Relaxed structures: Pm-3m TlBr(100) on P42/mnm TiO2(100)

6 cells of TlBr(100) on 7 of TiO2(100), with [011] along [01-1]; the film is strained by +3.9% and −2.5% in the plane and +0.1% along its normal. The learned potential PET-MAD placed the film on the substrate, for up to three pairs of terminations. DFT then relaxed up to 6 Å on each side of the interface, with the rest of the substrate held and the rest of the film rigid, and the same atoms of each slab alone.

The interface (30 Br, 112 O, 56 Ti and 30 Tl atoms), relaxed in r2SCAN+rVV10:
228
Lattice="2.9574 4.5875 0 -14.787 9.175 0 0 0 53.76" pbc="T T F"
O -0.002 1.715 7.012
O -8.874 6.302 7.012
O -5.917 6.302 7.012
O -2.959 6.302 7.012
O -0.002 6.302 7.012
O -11.831 10.89 7.012
O -8.874 10.89 7.012
Ti -1.482 2.211 7.987
Ti -10.354 6.798 7.987
Ti -7.397 6.798 7.987
Ti -4.44 6.798 7.987
Ti -1.482 6.798 7.987
Ti -13.312 11.386 7.987
Ti -10.354 11.386 7.987
O -2.955 3.413 8.769
O 0.003 3.413 8.769
O -11.827 8 8.769
O -8.869 8 8.769
O -5.912 8 8.769
O -2.955 8 8.769
O -11.827 12.588 8.769
O -1.478 1.005 9.355
O -7.393 5.592 9.355
O -4.435 5.592 9.355
O -1.478 5.592 9.355
O -13.307 10.18 9.355
O -10.35 10.18 9.355
O -7.392 10.18 9.355
Ti -5.924 4.555 10.228
Ti -2.967 4.555 10.228
Ti -0.01 4.555 10.228
Ti -11.839 9.142 10.228
Ti -8.882 9.142 10.228
Ti -5.924 9.142 10.228
Ti -11.839 13.73 10.228
O -4.437 3.74 11.123
O -1.479 3.74 11.123
O 1.478 3.74 11.123
O -13.309 8.327 11.123
O -10.352 8.327 11.123
O -7.394 8.327 11.123
O -4.437 8.327 11.123
O 0 1.45 11.637
O -8.872 6.037 11.637
O -5.914 6.037 11.637
O -2.957 6.037 11.637
O 0 6.037 11.637
O -11.829 10.625 11.637
O -8.872 10.625 11.637
Ti -1.479 2.294 12.542
Ti 1.479 2.294 12.542
Ti -10.351 6.881 12.542
Ti -7.394 6.881 12.542
Ti -4.436 6.881 12.542
Ti -1.479 6.881 12.542
Ti -10.351 11.469 12.542
O -2.957 3.192 13.44
O 0 3.192 13.44
O -11.83 7.779 13.44
O -8.872 7.779 13.44
O -5.915 7.779 13.44
O -2.957 7.779 13.44
O -11.83 12.367 13.44
O -7.394 5.485 13.938
O -4.436 5.485 13.938
O -1.479 5.485 13.938
O 1.479 5.485 13.938
O -13.308 10.073 13.938
O -10.351 10.073 13.938
O -7.394 10.073 13.938
Ti 0 0 14.836
Ti -5.915 4.588 14.836
Ti -2.957 4.588 14.836
Ti 0 4.588 14.836
Ti -11.83 9.175 14.836
Ti -8.872 9.175 14.836
Ti -5.915 9.175 14.836
O -4.436 3.689 15.734
O -1.479 3.689 15.734
O 1.479 3.69 15.734
O -13.308 8.277 15.734
O -10.351 8.277 15.734
O -7.394 8.277 15.734
O -4.436 8.277 15.734
O 0 1.396 16.232
O -8.872 5.983 16.232
O -5.915 5.983 16.232
O -2.957 5.983 16.232
O 0 5.983 16.232
O -11.83 10.571 16.232
O -8.872 10.571 16.232
Ti -1.479 2.294 17.129
Ti 1.479 2.294 17.129
Ti -10.351 6.881 17.129
Ti -7.394 6.881 17.129
Ti -4.436 6.881 17.129
Ti -1.479 6.881 17.129
Ti -10.351 11.469 17.129
O -2.957 3.192 18.027
O 0 3.192 18.027
O -11.83 7.779 18.027
O -8.872 7.779 18.027
O -5.915 7.779 18.027
O -2.957 7.779 18.027
O -11.83 12.367 18.027
O -7.394 5.485 18.525
O -4.436 5.485 18.525
O -1.479 5.485 18.525
O 1.479 5.485 18.525
O -13.308 10.073 18.525
O -10.351 10.073 18.525
O -7.394 10.073 18.525
Ti 0 0 19.423
Ti -5.915 4.588 19.423
Ti -2.957 4.588 19.423
Ti 0 4.588 19.423
Ti -11.83 9.175 19.423
Ti -8.872 9.175 19.423
Ti -5.915 9.175 19.423
O -4.437 3.732 20.326
O -1.479 3.731 20.326
O 1.478 3.732 20.328
O -13.309 8.317 20.325
O -10.35 8.318 20.327
O -7.393 8.319 20.33
O -4.436 8.319 20.328
O 0 1.434 20.848
O -2.96 6.023 20.847
O 0 6.023 20.844
O -11.834 10.608 20.846
O -8.87 10.609 20.845
O -8.868 6.021 20.852
O -5.917 6.023 20.851
Ti -1.479 2.265 21.736
Ti -10.347 6.848 21.741
Ti -7.393 6.854 21.749
Ti -4.438 6.859 21.736
Ti -1.479 6.856 21.733
Ti -13.311 11.445 21.74
Ti -10.352 11.438 21.727
O -2.956 3.305 22.596
O -0.005 3.298 22.612
O -11.828 7.886 22.595
O -8.874 7.885 22.617
O -5.917 7.891 22.61
O -2.956 7.889 22.609
O -11.832 12.475 22.6
O -1.486 1.104 23.194
O -7.391 5.693 23.209
O -4.441 5.697 23.192
O -1.473 5.699 23.187
O -13.31 10.284 23.196
O -10.35 10.279 23.184
O -7.397 10.278 23.198
Ti -5.914 4.499 23.993
Ti -2.96 4.525 23.955
Ti 0 4.505 23.989
Ti -11.829 9.097 23.957
Ti -8.876 9.096 23.992
Ti -5.913 9.091 23.992
Ti -11.837 13.678 23.977
O -13.309 8.569 24.935
O -4.419 4.003 24.956
O -1.493 4.024 24.963
O 1.478 3.998 24.955
O -10.363 8.6 24.959
O -7.396 8.589 24.969
O -4.435 8.568 24.956
Tl -7.719 6.386 27.399
Tl -2.842 3.122 27.545
Tl -12.555 9.271 27.68
Br -5.308 4.73 28.878
Br -0.313 1.621 28.951
Br -10.078 7.72 28.989
Br -6.21 8.539 29.019
Br -1.356 5.404 29.107
Br -11.068 11.595 29.182
Tl 1.171 3.917 30.743
Tl -3.773 6.985 30.693
Tl -8.618 10.015 30.806
Tl -2.758 3.15 31.237
Tl -7.641 6.186 31.186
Tl -12.616 9.269 31.283
Br -0.291 1.624 33.008
Br -5.22 4.682 33.008
Br -1.277 5.447 33.008
Br -10.149 7.741 33.008
Br -6.206 8.505 33.008
Br -11.135 11.564 33.008
Tl -2.755 3.153 34.987
Tl 1.188 3.918 34.987
Tl -7.684 6.212 34.987
Tl -3.741 6.976 34.987
Tl -12.613 9.27 34.987
Tl -8.67 10.034 34.987
Br -0.291 1.624 36.965
Br -5.22 4.682 36.965
Br -1.277 5.447 36.965
Br -10.149 7.741 36.965
Br -6.206 8.505 36.965
Br -11.135 11.564 36.965
Tl -2.755 3.153 38.944
Tl 1.188 3.918 38.944
Tl -7.684 6.212 38.944
Tl -3.741 6.976 38.944
Tl -12.613 9.27 38.944
Tl -8.67 10.034 38.944
Br -0.291 1.624 40.922
Br -5.22 4.682 40.922
Br -1.277 5.447 40.922
Br -10.149 7.741 40.922
Br -6.206 8.505 40.922
Br -11.135 11.564 40.922
Tl 1.185 3.919 42.672
Tl -3.744 6.977 42.672
Tl -8.673 10.036 42.672
Tl -2.756 3.151 43.207
Tl -7.685 6.21 43.207
Tl -12.614 9.268 43.207
Br -0.289 1.622 44.885
Br -5.218 4.68 44.885
Br -10.148 7.738 44.885
Br -1.275 5.445 45.048
Br -6.204 8.503 45.048
Br -11.133 11.562 45.048
Tl 1.2 3.913 46.509
Tl -3.729 6.971 46.509
Tl -8.658 10.03 46.509

The strained slab of Pm-3m TlBr(100) alone (30 Br and 30 Tl atoms), relaxed in r2SCAN+rVV10:
60
Lattice="2.9574 4.5875 0 -14.787 9.175 0 0 0 33.6" pbc="T T F"
Tl -2.773 3.155 7.364
Tl -7.704 6.213 7.36
Tl -12.631 9.273 7.361
Br -0.314 1.627 8.748
Br -5.241 4.687 8.747
Br -10.17 7.743 8.747
Br -1.299 5.45 8.908
Br -6.227 8.507 8.905
Br -11.155 11.567 8.907
Tl 1.17 3.918 10.575
Tl -3.761 6.979 10.575
Tl -8.688 10.036 10.574
Tl -2.773 3.154 11.092
Tl -7.703 6.213 11.091
Tl -12.631 9.271 11.091
Br -0.314 1.629 12.852
Br -5.243 4.687 12.852
Br -1.3 5.452 12.852
Br -10.172 7.746 12.852
Br -6.229 8.51 12.852
Br -11.158 11.569 12.852
Tl -2.779 3.158 14.831
Tl 1.164 3.923 14.831
Tl -7.708 6.217 14.831
Tl -3.765 6.981 14.831
Tl -12.637 9.275 14.831
Tl -8.694 10.04 14.831
Br -0.314 1.629 16.809
Br -5.243 4.687 16.809
Br -1.3 5.452 16.809
Br -10.172 7.746 16.809
Br -6.229 8.51 16.809
Br -11.158 11.569 16.809
Tl -2.779 3.158 18.788
Tl 1.164 3.923 18.788
Tl -7.708 6.217 18.788
Tl -3.765 6.981 18.788
Tl -12.637 9.275 18.788
Tl -8.694 10.04 18.788
Br -0.314 1.629 20.766
Br -5.243 4.687 20.766
Br -1.3 5.452 20.766
Br -10.172 7.746 20.766
Br -6.229 8.51 20.766
Br -11.158 11.569 20.766
Tl 1.161 3.924 22.515
Tl -3.768 6.982 22.515
Tl -8.697 10.041 22.515
Tl -2.78 3.156 23.051
Tl -7.709 6.214 23.051
Tl -12.638 9.273 23.051
Br -0.313 1.627 24.728
Br -5.242 4.685 24.728
Br -10.171 7.743 24.728
Br -1.299 5.45 24.892
Br -6.228 8.508 24.892
Br -11.157 11.567 24.892
Tl 1.176 3.918 26.352
Tl -3.753 6.976 26.352
Tl -8.682 10.035 26.352
